Relaxed structures: HgSnAs2

In HgSnAs2, one Sn atom in 8 was replaced by Ge, In or Sb. All runs used one cell of 32 atoms, in which the atoms and the lattice relaxed.

HgSnAs2 (I-42d), relaxed in r2SCAN+rVV10:
{"group": "I-42d", "cell": {"a": 6.13, "c": 11.962}, "sites": [["As", "8d", 0.247, 0.75, 0.625], ["Hg", "4a", 0, 0, 0], ["Sn", "4b", 0, 0, 0.5]]}

HgSnAs2 (I-42d), relaxed in CAM-B3LYP:
{"group": "I-42d", "cell": {"a": 6.136, "c": 12.096}, "sites": [["As", "8d", 0.2443, 0.75, 0.625], ["Hg", "4a", 0, 0, 0], ["Sn", "4b", 0, 0, 0.5]]}

HgSnAs2 (I-42d), relaxed in HSE06:
{"group": "I-42d", "cell": {"a": 6.144, "c": 12.063}, "sites": [["As", "8d", 0.2461, 0.75, 0.625], ["Hg", "4a", 0, 0, 0], ["Sn", "4b", 0, 0, 0.5]]}

Ge substituting for Sn in HgSnAs2 (I-42d), 1 in 8, relaxed in r2SCAN:
{"group": "I-4", "cell": {"a": 8.681, "c": 23.891}, "sites": [["As", "8g", 0.0012, 0.7518, 0.4372], ["As", "8g", 0.0013, 0.2558, 0.6849], ["As", "8g", 0.0016, 0.7638, 0.9419], ["As", "8g", 0.0021, 0.2487, 0.1887], ["Ge", "2a", 0, 0, 0], ["Hg", "4e", 0, 0, 0.2543], ["Hg", "4f", 0, 0.5, 0.0002], ["Hg", "8g", 0.2448, 0.2449, 0.8764], ["Sn", "2b", 0, 0, 0.5], ["Sn", "2c", 0, 0.5, 0.25], ["Sn", "2d", 0, 0.5, 0.75], ["Sn", "8g", 0.2464, 0.2468, 0.1236]]}

Ge substituting for Sn in HgSnAs2 (I-42d), 1 in 8, relaxed in PBEsol:
{"group": "I-4", "cell": {"a": 8.635, "c": 23.813}, "sites": [["As", "8g", 0.0003, 0.7621, 0.9418], ["As", "8g", 0.0004, 0.2498, 0.4372], ["As", "8g", 0.0005, 0.746, 0.685], ["As", "8g", 0.0006, 0.2472, 0.1886], ["Ge", "2a", 0, 0, 0], ["Hg", "4e", 0, 0, 0.254], ["Hg", "4f", 0, 0.5, 0.5], ["Hg", "8g", 0.2448, 0.2451, 0.8764], ["Sn", "2b", 0, 0, 0.5], ["Sn", "2c", 0, 0.5, 0.25], ["Sn", "2d", 0, 0.5, 0.75], ["Sn", "8g", 0.2467, 0.247, 0.1237]]}

Ge substituting for Sn in HgSnAs2 (I-42d), 1 in 8, relaxed in CAM-B3LYP:
{"group": "I-4", "cell": {"a": 8.647, "c": 24.036}, "sites": [["As", "8g", 0.0023, 0.7641, 0.9414], ["As", "8g", 0.0025, 0.7528, 0.4373], ["As", "8g", 0.0026, 0.2504, 0.1884], ["As", "8g", 0.003, 0.2562, 0.6853], ["Ge", "2a", 0, 0, 0], ["Hg", "4e", 0, 0, 0.2534], ["Hg", "4f", 0, 0.5, 0.0002], ["Hg", "8g", 0.246, 0.2463, 0.8762], ["Sn", "2b", 0, 0, 0.5], ["Sn", "2c", 0, 0.5, 0.25], ["Sn", "2d", 0, 0.5, 0.75], ["Sn", "8g", 0.2463, 0.247, 0.1237]]}

Ge substituting for Sn in HgSnAs2 (I-42d), 1 in 8, relaxed in HSE06:
{"group": "I-4", "cell": {"a": 8.657, "c": 23.965}, "sites": [["As", "8g", 0.0015, 0.7518, 0.4373], ["As", "8g", 0.0017, 0.2556, 0.6851], ["As", "8g", 0.0017, 0.7636, 0.9416], ["As", "8g", 0.002, 0.2492, 0.1885], ["Ge", "2a", 0, 0, 0], ["Hg", "4e", 0, 0, 0.2537], ["Hg", "4f", 0, 0.5, 0.0001], ["Hg", "8g", 0.2456, 0.2457, 0.8763], ["Sn", "2b", 0, 0, 0.5], ["Sn", "2c", 0, 0.5, 0.25], ["Sn", "2d", 0, 0.5, 0.75], ["Sn", "8g", 0.2465, 0.247, 0.1237]]}

In substituting for Sn in HgSnAs2 (I-42d), 1 in 8, relaxed in r2SCAN:
{"group": "I-4", "cell": {"a": 8.651, "c": 24.344}, "sites": [["As", "8g", 0.0004, 0.7463, 0.1861], ["As", "8g", 0.0009, 0.75, 0.4378], ["As", "8g", 0.0012, 0.2479, 0.689], ["As", "8g", 0.0035, 0.7519, 0.937], ["Hg", "4e", 0, 0, 0.2466], ["Hg", "4f", 0, 0.5, 0.5023], ["Hg", "8g", 0.2445, 0.7468, 0.6239], ["In", "2a", 0, 0, 0], ["Sn", "2b", 0, 0, 0.5], ["Sn", "2c", 0, 0.5, 0.25], ["Sn", "2d", 0, 0.5, 0.75], ["Sn", "8g", 0.2477, 0.2499, 0.6252]]}

In substituting for Sn in HgSnAs2 (I-42d), 1 in 8, relaxed in PBEsol:
{"group": "I-4", "cell": {"a": 8.603, "c": 24.258}, "sites": [["As", "8g", 0.0002, 0.2462, 0.689], ["As", "8g", 0.0008, 0.2517, 0.4379], ["As", "8g", 0.0013, 0.7509, 0.9372], ["As", "8g", 0.002, 0.7478, 0.186], ["Hg", "4e", 0, 0, 0.2466], ["Hg", "4f", 0, 0.5, 0.5022], ["Hg", "8g", 0.2443, 0.7474, 0.6242], ["In", "2a", 0, 0, 0], ["Sn", "2b", 0, 0, 0.5], ["Sn", "2c", 0, 0.5, 0.25], ["Sn", "2d", 0, 0.5, 0.75], ["Sn", "8g", 0.2479, 0.2502, 0.6249]]}

Sb substituting for Sn in HgSnAs2 (I-42d), 1 in 8, relaxed in r2SCAN:
{"group": "I-4", "cell": {"a": 8.73, "c": 24.151}, "sites": [["As", "8g", 0.0001, 0.2523, 0.6875], ["As", "8g", 0.0009, 0.7475, 0.9367], ["As", "8g", 0.0022, 0.7524, 0.4373], ["As", "8g", 0.0035, 0.251, 0.1879], ["Hg", "4e", 0, 0, 0.2509], ["Hg", "4f", 0, 0.5, 0.0015], ["Hg", "8g", 0.2469, 0.7478, 0.1257], ["Sb", "2a", 0, 0, 0], ["Sn", "2b", 0, 0, 0.5], ["Sn", "2c", 0, 0.5, 0.25], ["Sn", "2d", 0, 0.5, 0.75], ["Sn", "8g", 0.2487, 0.2494, 0.6255]]}

Sb substituting for Sn in HgSnAs2 (I-42d), 1 in 8, relaxed in PBEsol:
{"group": "I-4", "cell": {"a": 8.688, "c": 24.03}, "sites": [["As", "8g", 0.0007, 0.7508, 0.4374], ["As", "8g", 0.0015, 0.748, 0.6867], ["As", "8g", 0.0016, 0.2526, 0.937], ["As", "8g", 0.0017, 0.2481, 0.1886], ["Hg", "4e", 0, 0, 0.2524], ["Hg", "4f", 0, 0.5, 0.0015], ["Hg", "8g", 0.2453, 0.7472, 0.1257], ["Sb", "2a", 0, 0, 0], ["Sn", "2b", 0, 0, 0.5], ["Sn", "2c", 0, 0.5, 0.25], ["Sn", "2d", 0, 0.5, 0.75], ["Sn", "8g", 0.2495, 0.7497, 0.3746]]}

Sb substituting for Sn in HgSnAs2 (I-42d), 1 in 8, relaxed in r2SCAN+rVV10:
{"group": "I-4", "cell": {"a": 8.687, "c": 24.012}, "sites": [["As", "8g", 0.0004, 0.7472, 0.9368], ["As", "8g", 0.0006, 0.7477, 0.6873], ["As", "8g", 0.002, 0.7522, 0.4373], ["As", "8g", 0.0033, 0.2503, 0.1881], ["Hg", "4e", 0, 0, 0.2513], ["Hg", "4f", 0, 0.5, 0.0016], ["Hg", "8g", 0.2461, 0.7478, 0.1256], ["Sb", "2a", 0, 0, 0], ["Sn", "2b", 0, 0, 0.5], ["Sn", "2c", 0, 0.5, 0.25], ["Sn", "2d", 0, 0.5, 0.75], ["Sn", "8g", 0.2488, 0.2495, 0.6255]]}

Sb substituting for Sn in HgSnAs2 (I-42d), 1 in 8, relaxed in HSE06:
{"group": "I-4", "cell": {"a": 8.708, "c": 24.217}, "sites": [["As", "8g", 0.0003, 0.253, 0.6874], ["As", "8g", 0.001, 0.7487, 0.9369], ["As", "8g", 0.0022, 0.7526, 0.4374], ["As", "8g", 0.003, 0.2512, 0.1881], ["Hg", "4e", 0, 0, 0.2513], ["Hg", "4f", 0, 0.5, 0.0016], ["Hg", "8g", 0.2469, 0.7475, 0.1257], ["Sb", "2a", 0, 0, 0], ["Sn", "2b", 0, 0, 0.5], ["Sn", "2c", 0, 0.5, 0.25], ["Sn", "2d", 0, 0.5, 0.75], ["Sn", "8g", 0.2491, 0.7506, 0.3745]]}
